Relaxed structures from a DFT study of the intrinsic stacking fault on (111) in a random fcc Al0.917Ga0.083 alloy

They can include metastable forms and reference structures, such as a clean host or a free molecule. Learned potentials proposed many of the starting structures, and made any amorphous part.

The alloy (Al66Ga6), relaxed in r2SCAN:
72
Lattice="8.4865 -4.8997 0 0 9.7994 0 -1.4144 0.8166 13.9242" pbc="T T T"
Al 1.414 4.085 1.147
Ga 7.094 4.067 1.144
Al 1.431 -0.814 1.162
Al 4.239 -0.818 1.153
Al 7.065 -0.82 1.158
Al -0.001 1.635 1.159
Al 2.827 1.637 1.154
Al 5.655 1.626 1.157
Al 4.247 4.083 1.155
Al 0.005 6.516 1.165
Al 2.839 6.53 1.164
Al 5.657 6.529 1.157
Al 7.066 -2.451 3.48
Al 4.229 -2.435 3.486
Al -0.004 0.006 3.487
Al 2.826 0.012 3.485
Al 5.657 -0.004 3.481
Al 4.246 2.441 3.471
Al 7.071 2.442 3.487
Al 1.408 2.45 3.474
Al -0.004 4.894 3.484
Al 2.811 4.91 3.477
Ga 5.63 4.903 3.531
Al 1.407 7.36 3.476
Al 7.075 -4.071 5.802
Al 5.651 -1.635 5.79
Al 1.408 0.816 5.791
Al 4.242 0.806 5.789
Al 7.067 0.818 5.787
Al -0.01 3.274 5.785
Ga 2.831 3.271 5.785
Al 5.66 3.258 5.805
Al 1.404 5.73 5.786
Al 4.238 5.728 5.812
Al -0.003 8.172 5.782
Al 2.821 8.168 5.79
Al 5.656 -3.259 8.113
Al 1.423 -0.814 8.103
Al 4.238 -0.825 8.107
Al 7.065 -0.816 8.096
Al 2.833 1.626 8.115
Al 5.651 1.62 8.109
Al 0.014 1.656 8.109
Al 1.419 4.087 8.101
Al 4.247 4.082 8.12
Ga 7.079 4.096 8.114
Al -0.001 6.536 8.091
Al 2.823 6.527 8.11
Al 7.075 -2.453 10.412
Al 0.012 0.01 10.413
Al 2.83 -0.004 10.418
Al 5.647 -0.01 10.416
Al 4.245 2.446 10.416
Al 7.064 2.446 10.409
Al 1.428 2.451 10.418
Ga 0.003 4.906 10.399
Al 2.841 4.901 10.416
Al 5.661 4.902 10.432
Al 4.244 7.347 10.414
Al 1.419 7.357 10.404
Al 7.085 -4.079 12.735
Al 2.838 -1.637 12.741
Al 5.667 -1.641 12.742
Al 1.423 0.822 12.742
Al 4.242 0.812 12.742
Al 7.063 0.802 12.749
Al 0.006 3.265 12.743
Al 2.833 3.271 12.741
Al 5.651 3.255 12.734
Al 1.423 5.714 12.743
Al 4.248 5.719 12.739
Ga -0.004 8.152 12.731

The alloy (Al66Ga6), relaxed in r2SCAN:
72
Lattice="8.4865 -4.8997 0 0 9.7994 0 0 -1.6332 13.9245" pbc="T T T"
Al 7.067 -4.078 1.14
Al 2.84 -1.633 1.131
Al 5.663 -1.633 1.132
Al 1.42 0.818 1.13
Al 4.251 0.823 1.141
Al 7.072 0.821 1.131
Al 0.001 3.26 1.139
Al 2.823 3.268 1.136
Al 5.645 3.271 1.133
Al 1.412 5.719 1.142
Al 4.235 5.726 1.136
Ga -0.001 8.174 1.115
Al 8.482 -4.896 3.477
Al 4.239 -2.447 3.478
Al 7.072 -2.449 3.475
Al 2.817 -0.005 3.465
Al 5.648 -0.017 3.469
Al 8.484 -0.003 3.471
Al 1.414 2.45 3.476
Ga 7.042 2.434 3.518
Al 4.226 2.452 3.47
Al 2.829 4.903 3.475
Al 5.651 4.903 3.472
Al 1.408 7.354 3.469
Al 7.07 -4.086 5.799
Al 5.655 -1.651 5.8
Al 2.823 -1.638 5.802
Al 8.483 -1.632 5.797
Al 1.409 0.825 5.796
Ga 4.242 0.816 5.818
Al 7.072 0.802 5.811
Al 2.823 3.275 5.797
Al 5.656 3.272 5.82
Al 1.413 5.719 5.788
Al 4.242 5.713 5.799
Al 0.003 8.177 5.8
Al 5.654 -3.277 8.11
Al 8.479 -3.267 8.098
Al 1.427 -0.795 8.108
Al 4.247 -0.826 8.12
Al 7.064 -0.833 8.109
Al 2.831 1.637 8.115
Al 5.66 1.632 8.126
Al 1.412 4.084 8.095
Al 4.241 4.074 8.108
Al 7.071 4.089 8.113
Ga 0.007 6.544 8.103
Al 2.838 6.533 8.102
Al 4.245 -2.452 10.426
Al 7.062 -2.454 10.428
Al 0.002 -0.003 10.422
Al 2.84 -0.001 10.43
Al 5.661 -0.001 10.427
Al 8.477 0 10.409
Ga 1.415 2.457 10.432
Al 4.257 2.451 10.433
Al 7.077 2.452 10.434
Al 2.84 4.903 10.403
Al 5.661 4.897 10.426
Al 1.425 7.362 10.415
Al 7.081 -4.08 12.731
Al 2.834 -1.632 12.735
Al 5.655 -1.631 12.733
Al 8.477 -1.634 12.744
Al 1.416 0.813 12.742
Al 4.242 0.816 12.732
Al 7.064 0.816 12.729
Al 2.846 3.26 12.744
Al 5.669 3.269 12.738
Ga 1.436 5.697 12.678
Al 4.263 5.715 12.732
Al 0.007 8.173 12.726

The alloy (Al66Ga6), relaxed in r2SCAN:
72
Lattice="8.4865 -4.8997 0 0 9.7994 0 1.4144 0.8166 13.9259" pbc="T T T"
Al 5.664 -1.627 1.125
Al 8.486 -1.635 1.13
Al 1.417 0.812 1.127
Al 4.244 0.817 1.126
Al 7.07 0.819 1.127
Al 2.824 3.259 1.126
Al 5.641 3.267 1.12
Ga 8.493 3.265 1.095
Al 1.421 5.703 1.132
Al 4.244 5.718 1.128
Al 7.067 5.732 1.112
Al 2.845 8.164 1.131
Al 8.491 -3.263 3.446
Al 4.25 -0.815 3.449
Al 4.229 4.086 3.45
Ga 7.066 4.097 3.434
Al 2.818 6.538 3.449
Al 7.07 -0.818 3.453
Al 2.838 1.637 3.453
Al 5.656 1.637 3.451
Al 8.481 1.636 3.461
Al 1.407 4.085 3.451
Al 5.652 6.537 3.456
Al 1.424 8.984 3.462
Al 5.659 -1.635 5.79
Al 8.479 -1.626 5.79
Al 1.407 0.821 5.784
Al 4.229 0.806 5.795
Al 7.065 0.815 5.79
Al 2.812 3.273 5.786
Ga 5.637 3.254 5.836
Al 8.487 3.27 5.79
Al 1.413 5.725 5.791
Al 4.243 5.717 5.784
Al 7.081 5.717 5.798
Al 2.832 8.165 5.787
Al 8.484 -3.257 8.119
Al 4.252 -0.817 8.113
Al 7.067 -0.822 8.118
Al 5.657 1.621 8.136
Al 8.48 1.626 8.117
Al 2.837 1.652 8.115
Al 1.404 4.087 8.106
Al 4.239 4.087 8.129
Al 7.076 4.083 8.128
Al 2.829 6.534 8.107
Al 5.658 6.524 8.114
Ga 1.42 8.995 8.134
Al 7.076 -2.453 10.424
Al 2.839 0.008 10.423
Al 5.657 -0.004 10.432
Al 8.476 -0.001 10.424
Al 1.416 2.446 10.423
Al 4.249 2.446 10.432
Al 7.073 2.449 10.428
Ga 2.827 4.904 10.431
Al 5.672 4.899 10.431
Al 8.49 4.901 10.438
Al 1.406 7.348 10.422
Al 4.257 7.351 10.408
Al 5.677 -1.639 12.744
Al 8.494 -1.63 12.738
Al 1.418 0.821 12.731
Al 4.245 0.814 12.746
Al 7.068 0.817 12.744
Al 5.652 3.263 12.741
Al 8.473 3.262 12.732
Al 7.08 5.714 12.744
Ga 2.851 8.143 12.713
Al 2.828 3.262 12.753
Al 1.403 5.714 12.755
Al 4.261 5.706 12.753

The alloy (Al66Ga6), relaxed in r2SCAN:
72
Lattice="8.4865 -4.8997 0 0 9.7994 0 -1.4144 0.8166 13.925" pbc="T T T"
Al 7.064 -4.072 1.128
Al 2.844 -1.634 1.139
Al 5.663 -1.624 1.134
Al 1.413 0.811 1.136
Al 4.243 0.816 1.131
Al 7.074 0.816 1.135
Al 0.002 3.263 1.14
Al 2.825 3.258 1.134
Al 5.642 3.267 1.122
Al 1.425 5.701 1.144
Al 4.245 5.721 1.136
Ga -0.002 8.163 1.136
Al 5.643 -3.246 3.442
Al 4.246 -0.805 3.444
Al 7.078 -0.823 3.442
Al -0.002 1.628 3.441
Al 2.829 1.631 3.434
Al 5.663 1.625 3.429
Al 1.416 4.074 3.447
Al 4.223 4.095 3.43
Al 2.821 6.544 3.444
Al 1.418 -0.815 3.452
Ga 7.038 4.089 3.457
Al 0.005 6.517 3.45
Al 7.071 -2.465 5.768
Al 4.23 -2.44 5.768
Al 0 0.005 5.774
Al 2.831 0.007 5.769
Al 5.667 -0.011 5.767
Al 1.418 2.447 5.767
Al 7.081 2.44 5.771
Ga 4.269 2.464 5.754
Al 0 4.887 5.772
Al 2.82 4.916 5.766
Al 5.644 4.921 5.776
Al 1.401 7.36 5.772
Al 5.646 -3.254 8.111
Al 1.417 -0.809 8.108
Al 4.239 -0.812 8.105
Al 7.075 -0.821 8.104
Al 0.005 1.648 8.113
Al 2.833 1.633 8.11
Al 5.663 1.615 8.119
Al 1.424 4.081 8.1
Al 4.235 4.088 8.117
Ga 7.06 4.086 8.112
Al 0.004 6.523 8.106
Al 2.824 6.535 8.108
Al 7.07 -2.457 10.434
Al 4.245 -2.45 10.435
Al 0.004 0.006 10.433
Al 2.827 -0.001 10.437
Al 5.649 -0.005 10.438
Al 1.42 2.446 10.437
Al 4.244 2.448 10.429
Al 7.064 2.446 10.435
Al 2.839 4.901 10.438
Al 5.658 4.901 10.446
Al 1.426 7.353 10.418
Ga 0.004 4.901 10.459
Al 7.071 -4.082 12.737
Al 2.848 -1.633 12.741
Al 5.664 -1.629 12.744
Al 1.414 0.813 12.744
Al 4.24 0.82 12.743
Al 2.824 3.263 12.74
Al 5.646 3.264 12.738
Al 4.25 5.718 12.743
Ga 0.02 8.142 12.72
Al 7.064 0.814 12.758
Al -0.001 3.258 12.756
Al 1.431 5.707 12.756

The alloy (Al66Ga6), relaxed in r2SCAN:
72
Lattice="8.4865 -4.8997 0 0 9.7994 0 0 -1.6332 13.9223" pbc="T T T"
Al 7.066 -4.072 1.133
Al 2.843 -1.636 1.143
Al 5.664 -1.626 1.138
Al 1.41 0.809 1.137
Al 4.24 0.814 1.132
Al 7.073 0.816 1.137
Al 0.001 3.265 1.141
Al 2.825 3.257 1.139
Al 5.64 3.266 1.128
Ga 8.484 3.264 1.135
Al 1.424 5.7 1.149
Al 4.247 5.719 1.138
Al 2.822 1.63 3.441
Al 5.658 1.626 3.438
Al 4.227 4.096 3.442
Al 8.484 -3.264 3.451
Al 5.647 -3.249 3.454
Al 1.414 -0.816 3.461
Al 4.24 -0.806 3.453
Al 7.074 -0.816 3.455
Al 1.414 4.078 3.457
Ga 7.043 4.092 3.479
Al 0.002 6.524 3.459
Al 2.823 6.541 3.452
Ga 4.245 2.453 5.735
Al 4.239 -2.447 5.76
Al 7.07 -2.448 5.757
Al 0.003 0.01 5.765
Al 2.822 -0.004 5.762
Al 5.655 -0.008 5.761
Al 8.483 0.002 5.762
Al 7.072 2.442 5.764
Al 1.408 2.455 5.762
Al 2.823 4.913 5.757
Al 5.656 4.914 5.779
Al 1.412 7.349 5.752
Al 7.083 -4.068 8.097
Al 2.836 -1.642 8.083
Al 5.652 -1.636 8.086
Al 8.48 -1.628 8.08
Al 1.424 0.833 8.085
Al 4.235 0.82 8.097
Al 7.051 0.814 8.081
Al 2.833 3.269 8.082
Al 5.658 3.267 8.094
Al 1.417 5.705 8.089
Al 4.249 5.714 8.085
Ga 0.007 8.166 8.074
Al 4.244 -2.459 10.429
Al 7.066 -2.441 10.427
Al 0.007 0.004 10.431
Al 2.821 -0.012 10.424
Al 5.647 -0.007 10.426
Al 8.476 0.012 10.409
Al 4.255 2.447 10.426
Al 7.079 2.444 10.431
Al 2.853 4.898 10.416
Al 5.676 4.894 10.427
Al 1.42 7.345 10.419
Ga 1.416 2.469 10.452
Al 4.235 0.81 12.749
Al 7.058 0.812 12.742
Ga 1.438 5.689 12.74
Al 0.001 8.168 12.738
Al 7.082 -4.077 12.753
Al 2.828 -1.64 12.754
Al 5.653 -1.633 12.751
Al 8.48 -1.632 12.764
Al 1.414 0.812 12.763
Al 2.851 3.254 12.764
Al 5.669 3.263 12.755
Al 4.27 5.712 12.75

The alloy (Al66Ga6), relaxed in r2SCAN:
72
Lattice="8.4865 -4.8997 0 0 9.7994 0 1.4144 0.8166 13.9231" pbc="T T T"
Al 5.662 -1.623 1.149
Al 8.489 -1.632 1.141
Al 1.413 0.813 1.147
Al 4.246 0.815 1.143
Al 7.077 0.821 1.145
Al 2.826 3.259 1.145
Al 5.642 3.267 1.137
Al 4.242 5.718 1.141
Al 7.061 5.73 1.143
Ga 8.483 3.268 1.171
Al 1.425 5.704 1.155
Al 2.847 8.169 1.152
Al 2.827 1.631 3.446
Al 5.662 1.625 3.442
Al 4.225 4.094 3.443
Al 8.487 -3.265 3.451
Al 4.246 -0.808 3.458
Al 7.077 -0.818 3.453
Al 8.49 1.623 3.465
Al 1.414 4.078 3.455
Ga 7.041 4.091 3.483
Al 2.825 6.542 3.452
Al 5.643 6.549 3.453
Al 1.42 8.989 3.464
Al 7.066 -2.452 5.765
Al 2.823 -0.004 5.773
Al 5.661 -0.012 5.771
Al 8.482 -0.001 5.769
Al 7.073 2.44 5.776
Al 1.405 2.452 5.767
Ga 4.246 2.451 5.767
Al 2.821 4.909 5.765
Al 5.65 4.909 5.788
Al 8.487 4.911 5.771
Al 4.236 7.349 5.771
Al 1.414 7.352 5.758
Al 5.653 -1.642 8.074
Al 8.475 -1.638 8.068
Al 1.425 0.836 8.077
Al 4.252 0.811 8.085
Al 7.07 0.807 8.082
Al 2.831 3.266 8.074
Al 5.661 3.265 8.092
Ga 8.494 3.279 8.061
Al 1.411 5.716 8.065
Al 4.232 5.708 8.082
Al 7.063 5.725 8.08
Al 2.835 8.168 8.08
Al 8.477 -3.278 10.398
Al 4.253 -0.816 10.395
Al 7.069 -0.823 10.405
Al 2.844 1.62 10.411
Al 5.672 1.633 10.408
Al 8.494 1.64 10.409
Ga 1.414 4.068 10.385
Al 4.248 4.076 10.409
Al 7.07 4.087 10.409
Al 2.822 6.535 10.394
Al 5.647 6.533 10.407
Al 1.418 8.988 10.404
Al 5.673 -1.637 12.742
Al 8.49 -1.632 12.748
Al 1.411 0.829 12.733
Al 4.252 0.815 12.748
Al 7.082 0.813 12.742
Al 2.831 3.262 12.748
Al 5.658 3.257 12.746
Al 8.486 3.274 12.734
Al 1.419 5.719 12.749
Al 4.244 5.701 12.739
Al 7.075 5.713 12.744
Ga 2.846 8.167 12.743
